Relaxed point defects in MgZnS2 (Pna21)

Each is one defect in a periodic cell, named by the atoms that it adds and removes. Nearby atoms may have rearranged, and its site needn't be the most stable one. Unless it was free, the lattice is the bulk crystal's, which may come from another functional.

One interstitial Mg atom (Mg41S80Zn40, charge +2), loosely relaxed in r2SCAN:
161
Lattice="0 15.6846 0 6.7746 7.8423 -12.7231 -13.5492 7.8423 -6.3616" pbc="T T T"
S -2.873 14.754 -16.752
S -2.742 18.652 -16.766
S -2.829 22.516 -16.78
S -6.172 16.719 -16.651
S -6.293 20.535 -16.721
S -6.261 28.368 -16.731
S -6.151 24.541 -16.642
S -2.76 26.388 -16.643
Mg -3.973 12.721 -15.91
Mg -7.367 14.697 -15.901
Mg -0.58 14.706 -15.91
Zn -3.983 16.6 -15.903
Zn -7.346 18.609 -15.887
Mg -7.388 22.561 -15.894
Zn -3.956 24.541 -15.883
Zn -7.315 26.46 -15.886
Zn -0.531 26.48 -15.887
Zn -0.51 18.548 -15.848
Mg -4.066 20.556 -15.823
Mg -0.535 22.66 -15.811
S -0.493 10.826 -13.557
S -3.882 16.634 -13.586
S 2.889 16.608 -13.552
S -7.268 18.667 -13.554
S -0.51 18.677 -13.551
S -3.887 24.43 -13.563
S -4.002 12.794 -13.459
S 2.775 12.794 -13.465
S -0.607 14.652 -13.47
S 2.743 20.634 -13.475
S -7.373 22.492 -13.451
S 2.894 24.454 -13.548
S -7.272 26.509 -13.54
S -7.378 14.645 -13.448
S -3.993 20.633 -13.418
S -0.606 22.498 -13.412
Mg -2.787 10.782 -12.754
Mg -9.57 18.638 -12.754
Mg 3.986 10.799 -12.737
Zn -6.231 12.743 -12.718
Zn 0.546 12.747 -12.723
Zn -9.611 14.693 -12.716
Zn -2.835 14.702 -12.746
Zn 3.935 14.689 -12.723
Mg -6.178 16.65 -12.725
Mg 0.599 16.644 -12.724
Mg -2.793 18.63 -12.698
Mg 3.954 18.64 -12.72
Zn -6.245 20.584 -12.705
Zn 0.546 20.586 -12.684
Zn -9.615 22.53 -12.743
Zn -2.836 22.539 -12.679
Zn 3.906 22.523 -12.702
Mg -6.181 24.493 -12.707
Mg 0.611 24.511 -12.701
Mg -9.564 26.472 -12.704
S 3.894 6.896 -10.365
S 0.507 12.689 -10.386
S -9.662 14.76 -10.351
S -2.874 14.772 -10.407
S 3.888 14.756 -10.383
S -6.269 20.526 -10.368
S 0.512 20.528 -10.357
S -9.652 22.567 -10.403
S -2.888 22.594 -10.354
S 0.624 8.866 -10.263
S -2.759 10.703 -10.309
S 3.998 10.717 -10.286
S -6.265 12.686 -10.35
S -6.157 16.709 -10.268
S 0.626 16.721 -10.28
S -9.541 18.575 -10.304
S -2.767 18.567 -10.262
S 4.014 18.567 -10.273
S -9.566 10.702 -10.226
S -6.171 24.57 -10.243
Zn -0.532 10.774 -9.551
Mg -3.934 12.725 -9.641
Mg 2.798 12.728 -9.564
Mg -7.365 14.711 -9.572
Mg -0.581 14.715 -9.572
Zn -10.736 16.701 -9.618
Mg -10.763 20.561 -9.571
Mg -7.37 22.545 -9.557
Zn -10.753 24.446 -9.617
Zn -3.928 8.83 -9.531
Zn 2.849 8.814 -9.528
Zn -7.332 10.784 -9.542
Mg -10.74 12.733 -9.549
Zn -3.924 16.666 -9.537
Zn 2.849 16.67 -9.53
Zn -7.323 18.615 -9.544
Zn -0.534 18.612 -9.523
Mg -3.978 20.567 -9.541
Mg 2.806 20.563 -9.527
Mg -0.586 22.551 -9.54
S -10.804 8.572 -7.269
S -3.91 8.775 -7.19
S 2.897 8.76 -7.186
S -0.479 10.823 -7.211
S -3.859 12.791 -7.173
S -3.895 16.608 -7.195
S 2.898 16.618 -7.186
S -10.749 16.717 -7.248
S -7.28 18.663 -7.197
S -0.503 18.684 -7.187
S 2.784 4.947 -7.075
S -0.616 6.797 -7.092
S -7.352 10.903 -7.113
S 2.774 12.794 -7.115
S -7.408 14.599 -7.052
S -0.591 14.651 -7.12
S -10.801 20.596 -7.114
S -4.006 20.638 -7.094
S -7.402 22.495 -7.102
S -10.676 12.769 -7.027
Mg -9.737 10.51 -6.554
Zn -5.973 12.745 -6.478
Zn -9.732 14.897 -6.474
Zn -2.845 6.854 -6.361
Mg -13.057 8.762 -6.37
Mg -6.196 8.807 -6.37
Mg 0.599 8.798 -6.387
Mg -2.746 10.747 -6.375
Zn 0.549 12.743 -6.368
Zn -2.787 14.741 -6.359
Mg -13.031 16.669 -6.364
Mg -6.17 16.668 -6.358
Mg 0.597 16.659 -6.396
Mg -2.795 18.637 -6.369
Mg -9.557 18.659 -6.364
Zn -13.022 20.575 -6.352
Zn -6.228 20.588 -6.367
Zn -9.621 22.454 -6.366
Zn 0.554 4.905 -6.345
Zn -13.013 12.742 -6.323
Mg -8.482 12.754 -5.336
S -6.32 12.725 -4.058
S -6.273 4.852 -4.025
S 0.521 4.85 -3.99
S -2.888 6.913 -4.017
S 0.494 12.688 -4.025
S -2.902 14.752 -4.026
S -6.151 8.871 -3.926
S 0.586 8.88 -3.936
S -2.793 10.731 -3.931
S -6.135 16.746 -3.92
S 0.579 16.712 -3.948
S -2.767 18.577 -3.916
Zn -0.543 2.938 -3.178
Mg -3.978 4.891 -3.191
Mg -0.595 6.869 -3.198
Zn -3.913 8.819 -3.162
Zn -0.558 10.785 -3.181
Mg -3.947 12.735 -3.184
Mg -0.602 14.703 -3.204
Zn -3.904 16.684 -3.159
S -0.479 2.994 -0.831
S -0.54 10.84 -0.841
S -0.661 14.603 -0.753
S -0.593 6.787 -0.742

One S vacancy (Mg40S79Zn40, charge +2), relaxed in r2SCAN:
159
Lattice="0 15.6846 0 6.7746 7.8423 -12.7231 -13.5492 7.8423 -6.3616" pbc="T T T"
S -6.225 28.34 -16.758
S -2.866 14.73 -16.735
S -6.252 20.55 -16.736
S -2.888 22.593 -16.726
S -2.748 18.616 -16.642
S -6.134 24.564 -16.65
S -2.766 26.413 -16.631
Mg -3.955 12.711 -15.86
Mg -0.534 14.672 -15.911
Zn -0.481 18.641 -15.88
Mg -7.358 22.605 -15.916
Mg -0.595 22.559 -15.898
Zn -3.911 24.514 -15.881
Zn -7.305 26.419 -15.897
Zn -0.544 26.451 -15.878
Mg -3.967 20.599 -15.848
Mg -7.659 14.211 -15.722
Zn -3.322 16.665 -15.694
Zn -7.657 19.133 -15.705
S -7.268 26.535 -13.557
S -0.51 10.838 -13.538
S 2.754 12.813 -13.451
S -0.623 14.661 -13.46
S -3.88 16.625 -13.512
S 2.88 16.618 -13.542
S -7.293 18.691 -13.526
S -0.511 18.666 -13.543
S -7.387 22.495 -13.468
S -3.896 24.458 -13.546
S 2.872 24.455 -13.545
S -3.996 12.807 -13.428
S -7.388 14.656 -13.411
S -4.004 20.639 -13.421
S 2.758 20.626 -13.444
S -0.623 22.489 -13.449
Mg -2.798 10.788 -12.713
Mg 3.937 10.802 -12.749
Zn -6.205 12.733 -12.666
Zn 0.527 12.756 -12.71
Zn -9.658 14.698 -12.672
Zn -2.819 14.679 -12.66
Zn 3.917 14.709 -12.705
Mg -6.189 16.66 -12.71
Mg 0.594 16.652 -12.709
Mg -9.61 18.642 -12.685
Mg 3.974 18.631 -12.711
Mg -2.777 18.667 -12.663
Zn -6.219 20.631 -12.672
Zn 0.529 20.59 -12.712
Zn -9.617 22.543 -12.727
Zn 3.899 22.535 -12.743
Zn -2.841 22.556 -12.701
Mg -6.185 24.501 -12.725
Mg 0.573 24.495 -12.727
Mg -9.563 26.491 -12.739
S 3.833 6.912 -10.384
S 0.456 12.707 -10.368
S -9.656 14.758 -10.351
S 3.892 14.76 -10.353
S -6.268 20.529 -10.352
S 0.445 20.526 -10.369
S -9.638 22.575 -10.381
S -2.894 22.603 -10.366
S 0.6 8.878 -10.274
S -2.78 10.722 -10.27
S 3.932 10.727 -10.284
S -9.527 10.758 -10.287
S -6.264 12.702 -10.347
S -2.875 14.761 -10.337
S -6.159 16.722 -10.281
S 0.62 16.719 -10.257
S -9.545 18.566 -10.255
S -6.164 24.563 -10.279
S -2.769 18.565 -10.23
S 4.005 18.583 -10.25
Mg 2.727 12.769 -9.554
Mg 2.712 20.552 -9.562
Zn -3.94 8.829 -9.526
Zn 2.787 8.813 -9.478
Zn -7.297 10.779 -9.525
Zn -0.562 10.778 -9.526
Mg -10.749 12.742 -9.532
Mg -3.965 12.728 -9.535
Mg -7.361 14.723 -9.527
Mg -0.59 14.734 -9.496
Zn -10.715 16.67 -9.519
Zn -3.937 16.669 -9.511
Zn 2.838 16.675 -9.505
Zn -7.319 18.617 -9.517
Zn -0.545 18.598 -9.488
Mg -10.743 20.567 -9.537
Mg -3.97 20.581 -9.534
Mg -7.347 22.557 -9.54
Mg -0.611 22.564 -9.538
Zn -10.564 24.516 -9.547
Mg -12.963 8.81 -7.432
S -10.592 8.778 -7.184
S -3.886 8.773 -7.188
S 2.878 8.774 -7.161
S -7.264 10.834 -7.188
S -0.507 10.833 -7.188
S -10.663 16.616 -7.18
S -3.895 16.614 -7.179
S 2.872 16.621 -7.154
S -7.274 18.671 -7.184
S 2.776 4.962 -7.109
S -0.617 6.805 -7.09
S -10.782 12.806 -7.081
S -3.995 12.794 -7.092
S 2.777 12.8 -7.105
S -7.386 14.649 -7.082
S -0.491 18.652 -7.14
S -10.766 20.645 -7.087
S -3.996 20.644 -7.092
S -7.367 22.491 -7.092
S -0.603 14.668 -7.037
Zn 0.539 4.91 -6.364
Zn -2.847 6.861 -6.352
Mg -6.17 8.814 -6.36
Mg 0.571 8.811 -6.356
Mg -9.55 10.823 -6.381
Mg -2.798 10.792 -6.358
Zn -6.22 12.75 -6.356
Zn 0.542 12.738 -6.362
Zn -13.004 12.797 -6.382
Zn -2.855 14.698 -6.358
Mg -12.956 16.663 -6.379
Mg -6.185 16.652 -6.352
Mg -9.564 18.631 -6.36
Mg -2.806 18.639 -6.371
Zn -12.993 20.581 -6.394
Zn -6.219 20.581 -6.357
Zn -9.581 22.522 -6.379
Zn -9.609 14.71 -6.347
Mg 0.599 16.652 -6.269
S -6.26 4.819 -4.014
S 0.518 4.867 -4.017
S -2.887 6.914 -4.005
S 0.526 12.646 -4.02
S -6.268 12.705 -4.01
S -2.927 14.747 -4.013
S -6.166 8.87 -3.906
S 0.616 8.866 -3.909
S -2.777 10.722 -3.906
S -6.17 16.714 -3.905
S -2.8 18.565 -3.918
S 0.611 16.698 -3.729
Zn -0.613 3.035 -3.19
Mg -3.979 4.897 -3.181
Mg -0.6 6.879 -3.185
Zn -3.931 8.823 -3.163
Zn -0.555 10.751 -3.17
Mg -3.987 12.716 -3.175
Mg -0.658 14.592 -3.235
Zn -3.951 16.664 -3.166
S -0.545 3.054 -0.822
S -0.513 10.834 -0.828
S -0.643 14.617 -0.755
S -0.631 6.828 -0.731

One Zn vacancy (Mg40S80Zn39, charge -2), relaxed in r2SCAN:
159
Lattice="0 15.6846 0 6.7746 7.8423 -12.7231 -13.5492 7.8423 -6.3616" pbc="T T T"
S -6.28 20.524 -16.75
S -2.878 14.755 -16.728
S -2.871 22.603 -16.731
S -6.276 28.374 -16.728
S -6.17 16.718 -16.63
S -2.772 18.571 -16.639
S -6.166 24.555 -16.638
S -2.775 26.415 -16.631
Mg -4.056 20.581 -15.972
Mg -7.34 22.482 -15.964
Mg -3.981 12.736 -15.918
Mg -7.364 14.724 -15.918
Mg -0.584 14.716 -15.911
Zn -3.95 16.684 -15.914
Zn -0.563 18.618 -15.901
Zn -7.274 18.701 -15.898
Mg -0.595 22.551 -15.914
Zn -3.944 24.494 -15.909
Zn -7.314 26.444 -15.9
Zn -0.546 26.465 -15.897
S -0.514 10.838 -13.55
S -3.901 16.612 -13.553
S 2.84 16.633 -13.55
S -0.517 18.682 -13.551
S -3.898 24.461 -13.55
S -4.006 12.799 -13.46
S -7.397 14.644 -13.46
S -0.621 14.643 -13.456
S -7.294 18.657 -13.52
S -4.005 20.645 -13.472
S 2.778 20.64 -13.454
S -7.401 22.495 -13.467
S -0.612 22.499 -13.456
S 2.88 24.472 -13.541
S -7.288 26.518 -13.549
S 2.771 12.804 -13.442
Zn 4.002 14.729 -12.75
Mg -2.805 10.794 -12.729
Mg 4.078 10.815 -12.748
Zn -6.239 12.747 -12.719
Zn 0.565 12.745 -12.712
Zn -9.629 14.691 -12.705
Zn -2.848 14.703 -12.722
Mg -6.195 16.647 -12.724
Mg 0.569 16.658 -12.726
Mg -9.582 18.632 -12.723
Mg -2.815 18.646 -12.748
Mg 3.989 18.622 -12.743
Zn -6.239 20.588 -12.745
Zn 0.545 20.591 -12.725
Zn -9.618 22.54 -12.722
Zn -2.852 22.537 -12.732
Zn 3.938 22.557 -12.725
Mg -6.197 24.486 -12.74
Mg 0.595 24.504 -12.73
Mg -9.582 26.483 -12.719
S 3.886 6.911 -10.374
S -6.274 12.691 -10.371
S 0.502 12.69 -10.363
S -9.67 14.742 -10.373
S -2.889 14.753 -10.372
S 3.878 14.766 -10.376
S -6.274 20.535 -10.378
S 0.5 20.533 -10.378
S -9.66 22.595 -10.372
S -2.885 22.599 -10.378
S 0.608 8.875 -10.276
S -9.559 10.732 -10.277
S -2.783 10.728 -10.275
S 4.007 10.718 -10.272
S -6.17 16.707 -10.268
S 0.606 16.722 -10.274
S -9.559 18.566 -10.268
S -2.783 18.57 -10.289
S 4.001 18.574 -10.285
S -6.166 24.565 -10.282
Mg 2.82 12.729 -9.571
Mg -0.59 14.714 -9.553
Mg -3.984 20.576 -9.561
Mg 2.797 20.574 -9.556
Mg -7.367 22.556 -9.556
Mg -0.592 22.555 -9.553
Zn -3.943 8.823 -9.533
Zn 2.852 8.841 -9.538
Zn -7.341 10.779 -9.526
Zn -0.548 10.776 -9.533
Mg -3.984 12.733 -9.543
Mg -7.386 14.704 -9.529
Zn -10.716 16.652 -9.512
Zn -3.943 16.67 -9.535
Zn 2.851 16.662 -9.537
Zn -7.328 18.621 -9.539
Zn -0.555 18.621 -9.536
Mg -10.757 20.575 -9.546
Zn -10.716 24.517 -9.521
Mg -10.775 12.732 -9.443
S -10.659 8.776 -7.182
S -3.89 8.772 -7.189
S 2.874 8.766 -7.189
S -7.263 10.821 -7.187
S -0.502 10.828 -7.188
S -10.654 16.607 -7.179
S -3.879 16.619 -7.193
S 2.878 16.618 -7.191
S -7.28 18.677 -7.191
S -0.506 18.681 -7.2
S 2.767 4.953 -7.109
S -0.615 6.8 -7.106
S -10.755 12.804 -7.074
S -3.994 12.794 -7.091
S 2.766 12.794 -7.105
S -0.615 14.647 -7.104
S -7.347 14.674 -7.086
S -10.77 20.637 -7.094
S -4.002 20.642 -7.109
S -7.388 22.488 -7.1
Mg -6.186 8.806 -6.363
Mg 0.586 8.798 -6.357
Mg -12.99 8.889 -6.384
Mg -2.793 10.791 -6.359
Mg -9.599 10.86 -6.391
Zn -6.24 12.749 -6.362
Zn 0.546 12.748 -6.35
Zn -9.626 14.623 -6.382
Zn -2.84 14.7 -6.351
Mg -12.986 16.573 -6.39
Mg -6.17 16.667 -6.355
Mg 0.586 16.657 -6.372
Mg -9.58 18.624 -6.364
Mg -2.793 18.646 -6.365
Zn -13.008 20.592 -6.358
Zn -6.23 20.589 -6.355
Zn -9.627 22.553 -6.356
Zn 0.548 4.906 -6.318
Zn -2.837 6.855 -6.346
S 0.501 4.841 -4.01
S -6.26 4.852 -4.007
S -2.875 6.909 -4.014
S -6.261 12.686 -4.009
S 0.495 12.689 -4.004
S -2.88 14.76 -4.006
S -6.156 8.877 -3.914
S 0.612 8.858 -3.917
S -2.766 10.726 -3.91
S -6.157 16.719 -3.903
S 0.62 16.71 -3.938
S -2.776 18.574 -3.931
Mg -3.958 4.889 -3.163
Zn -3.922 8.816 -3.16
Zn -0.529 10.754 -3.154
Mg -3.969 12.733 -3.183
Mg -0.581 14.729 -3.171
Zn -3.921 16.69 -3.157
Zn -0.544 2.919 -3.078
Mg -0.587 6.847 -3.086
S -0.479 3.004 -0.832
S -0.485 10.83 -0.817
S -0.632 6.811 -0.718
S -0.604 14.653 -0.723
